Relaxed structures: BaIn2Ir4Sn4

In BaIn2Ir4Sn4, one Sn atom in 12 was replaced by Ga, As or Pb. All runs used one cell of 33 atoms, in which the atoms and the lattice relaxed.

BaIn2Ir4Sn4 (I-42m), relaxed in PBEsol:
{"group": "I-42m", "cell": {"a": 7.075, "c": 9.604}, "sites": [["Ba", "2a", 0, 0, 0], ["In", "4c", 0, 0.5, 0], ["Ir", "8i", 0.1627, 0.1627, 0.586], ["Sn", "8i", 0.1832, 0.1832, 0.3007]]}

Ga substituting for Sn in BaIn2Ir4Sn4 (I-42m), 1 in 12, relaxed in r2SCAN:
33
Lattice="-7.1133 0.0021 0.0078 0.0021 -7.1133 0.0078 -3.5735 3.5419 14.379" pbc="T T T"
In -0.002 -3.56 0.009
In -3.56 -0.002 0.009
Ir -2.383 -4.73 0.849
Ir -4.73 -2.383 0.849
Sn -4.852 -4.852 1.92
Sn -2.265 -2.265 1.907
Sn -1.281 -5.816 2.934
Sn -5.816 -1.281 2.934
Ir -5.919 -5.919 4.016
Ir -1.176 -1.176 3.96
Ba -3.565 -3.565 4.811
In -7.091 -3.555 4.879
In -3.557 0.022 4.871
Ir -5.969 -1.089 5.676
Ir -8.204 1.147 5.676
Sn -8.427 -1.311 6.698
Ga -5.813 1.302 6.7
Sn -2.281 -4.881 7.681
Sn -4.881 -2.281 7.681
Ir -4.754 -4.754 8.7
Ir -2.412 -2.412 8.749
In -7.13 -3.572 9.549
Ba -7.101 0.015 9.506
In -3.574 -0.017 9.541
Ir -4.733 -2.421 10.424
Ir -9.536 2.383 10.424
Sn -9.38 -2.264 11.482
Sn -4.886 2.229 11.458
Sn -5.843 -1.314 12.47
Sn -8.43 1.273 12.47
Ir -5.973 1.143 13.541
Ir -8.294 -1.178 13.558
Ba -3.58 3.535 14.373

Ga substituting for Sn in BaIn2Ir4Sn4 (I-42m), 1 in 12, relaxed in PBEsol:
33
Lattice="-7.0573 0.0034 0.0091 0.0034 -7.0573 0.0091 -3.5486 3.5122 14.357" pbc="T T T"
In -0.002 -3.532 0.008
In -3.532 -0.002 0.008
Ir -2.365 -4.691 0.834
Ir -4.691 -2.365 0.834
Sn -4.817 -4.817 1.931
Sn -2.241 -2.241 1.917
Sn -1.274 -5.764 2.919
Sn -5.764 -1.274 2.919
Ir -5.873 -5.873 4.026
Ir -1.164 -1.164 3.971
Ba -3.534 -3.534 4.802
In -7.032 -3.523 4.876
In -3.527 0.026 4.867
Ir -5.927 -1.075 5.655
Ir -8.135 1.133 5.655
Sn -8.367 -1.306 6.704
Ga -5.763 1.298 6.703
Sn -2.262 -4.85 7.657
Sn -4.85 -2.262 7.657
Ir -4.717 -4.717 8.705
Ir -2.399 -2.399 8.75
In -7.077 -3.546 9.537
Ba -7.047 0.013 9.492
In -3.549 -0.02 9.528
Ir -4.692 -2.411 10.393
Ir -9.472 2.368 10.393
Sn -9.301 -2.241 11.48
Sn -4.859 2.202 11.456
Sn -5.792 -1.313 12.437
Sn -8.373 1.268 12.437
Ir -5.935 1.126 13.537
Ir -8.224 -1.164 13.553
Ba -3.555 3.506 14.352

As substituting for Sn in BaIn2Ir4Sn4 (I-42m), 1 in 12, relaxed in r2SCAN:
33
Lattice="-7.1366 -0.0285 0.0229 -0.0285 -7.1366 0.0229 -3.6003 3.5078 14.2834" pbc="T T T"
In -0.02 -3.577 0.017
In -3.577 -0.02 0.017
Ir -2.396 -4.769 0.872
Ir -4.769 -2.396 0.872
Sn -4.867 -4.867 1.935
Sn -2.293 -2.293 1.895
Sn -1.249 -5.864 2.935
Sn -5.864 -1.249 2.935
Ir -1.214 -1.214 3.962
Ir -5.895 -5.895 4.084
In -7.134 -3.56 4.801
Ba -3.588 -3.588 4.802
In -3.531 0.002 4.778
Ir -5.986 -1.08 5.688
Ir -8.188 1.122 5.688
As -5.888 1.22 6.621
Sn -8.49 -1.381 6.665
Sn -2.343 -4.902 7.668
Sn -4.902 -2.343 7.668
Ir -4.892 -4.892 8.577
Ir -2.415 -2.415 8.714
Ba -7.162 -0.054 9.447
In -7.203 -3.632 9.543
In -3.603 -0.066 9.52
Ir -4.786 -2.508 10.357
Ir -9.616 2.322 10.357
Sn -9.459 -2.351 11.448
Sn -4.937 2.171 11.368
Sn -5.908 -1.381 12.404
Sn -8.49 1.2 12.404
Ir -6.02 1.088 13.449
Ir -8.365 -1.256 13.502
Ba -3.617 3.491 14.253

As substituting for Sn in BaIn2Ir4Sn4 (I-42m), 1 in 12, relaxed in PBEsol:
33
Lattice="-7.0808 -0.0233 0.0249 -0.0233 -7.0808 0.0249 -3.5787 3.4787 14.2555" pbc="T T T"
In -0.017 -3.548 0.017
In -3.548 -0.017 0.017
Ir -2.376 -4.727 0.856
Ir -4.727 -2.376 0.856
Sn -4.83 -4.83 1.947
Sn -2.266 -2.266 1.905
Sn -1.238 -5.809 2.917
Sn -5.809 -1.238 2.917
Ir -1.196 -1.196 3.97
Ir -5.847 -5.847 4.091
Ba -3.552 -3.552 4.791
In -7.073 -3.526 4.802
In -3.503 0.008 4.777
Ir -5.942 -1.068 5.664
Ir -8.125 1.115 5.664
As -5.841 1.216 6.622
Sn -8.429 -1.372 6.668
Sn -2.325 -4.868 7.64
Sn -4.868 -2.325 7.64
Ir -4.854 -4.854 8.581
Ir -2.399 -2.399 8.712
Ba -7.113 -0.056 9.431
In -7.149 -3.607 9.531
In -3.584 -0.069 9.506
Ir -4.743 -2.5 10.322
Ir -9.558 2.315 10.322
Sn -9.38 -2.323 11.444
Sn -4.913 2.144 11.362
Sn -5.856 -1.38 12.366
Sn -8.438 1.201 12.366
Ir -5.986 1.071 13.439
Ir -8.293 -1.235 13.492
Ba -3.594 3.464 14.225

Pb substituting for Sn in BaIn2Ir4Sn4 (I-42m), 1 in 12, relaxed in r2SCAN:
33
Lattice="-7.1333 -0.0023 -0.0124 -0.0023 -7.1333 -0.0124 -3.5405 3.5906 14.4807" pbc="T T T"
Ba -7.132 -7.132 -0.018
Ir -2.41 -4.728 0.828
Ir -4.728 -2.41 0.828
Sn -4.875 -4.875 1.888
Sn -2.266 -2.266 1.904
Sn -1.321 -5.834 2.889
Sn -5.834 -1.321 2.889
Ir -5.997 -5.997 3.922
Ir -1.163 -1.163 3.971
In -7.152 -3.576 4.782
Ba -3.574 -3.574 4.81
In -3.574 -0.018 4.795
Ir -5.952 -1.22 5.627
Ir -8.351 1.179 5.627
Sn -8.415 -1.284 6.718
Pb -5.817 1.314 6.746
Sn -2.241 -4.838 7.736
Sn -4.838 -2.241 7.736
Ir -4.688 -4.688 8.847
Ir -2.375 -2.375 8.808
In -7.106 -3.536 9.653
Ba -7.108 0.023 9.665
In -3.534 0.027 9.666
Ir -4.71 -2.364 10.496
Ir -9.495 2.421 10.496
Sn -9.376 -2.245 11.548
Sn -4.83 2.301 11.579
Sn -5.806 -1.268 12.565
Sn -8.399 1.325 12.565
Ir -8.278 -1.147 13.618
Ir -5.934 1.197 13.636
In -7.107 -3.543 14.459
In -3.541 0.026 14.472

Pb substituting for Sn in BaIn2Ir4Sn4 (I-42m), 1 in 12, relaxed in PBEsol:
33
Lattice="-7.0773 -0.0027 -0.0121 -0.0027 -7.0773 -0.0121 -3.5129 3.5616 14.4542" pbc="T T T"
Ba -7.077 -7.077 -0.018
Ir -2.397 -4.685 0.813
Ir -4.685 -2.397 0.813
Sn -4.844 -4.844 1.9
Sn -2.242 -2.242 1.914
Sn -1.318 -5.782 2.871
Sn -5.782 -1.318 2.871
Ir -5.957 -5.957 3.932
Ir -1.148 -1.148 3.979
In -7.095 -3.55 4.774
Ba -3.545 -3.545 4.801
In -3.547 -0.017 4.786
Ir -5.911 -1.204 5.604
Ir -8.279 1.164 5.604
Sn -8.355 -1.28 6.72
Pb -5.767 1.308 6.748
Sn -2.217 -4.807 7.708
Sn -4.807 -2.217 7.708
Ir -4.647 -4.647 8.841
Ir -2.362 -2.362 8.806
In -7.05 -3.51 9.634
In -3.507 0.027 9.646
Ba -7.053 0.021 9.65
Ir -4.669 -2.349 10.462
Ir -9.424 2.405 10.462
Sn -9.297 -2.223 11.541
Sn -4.798 2.277 11.57
Sn -5.755 -1.266 12.529
Sn -8.34 1.32 12.529
Ir -8.209 -1.134 13.608
Ir -5.892 1.182 13.625
In -7.053 -3.516 14.434
In -3.513 0.024 14.446
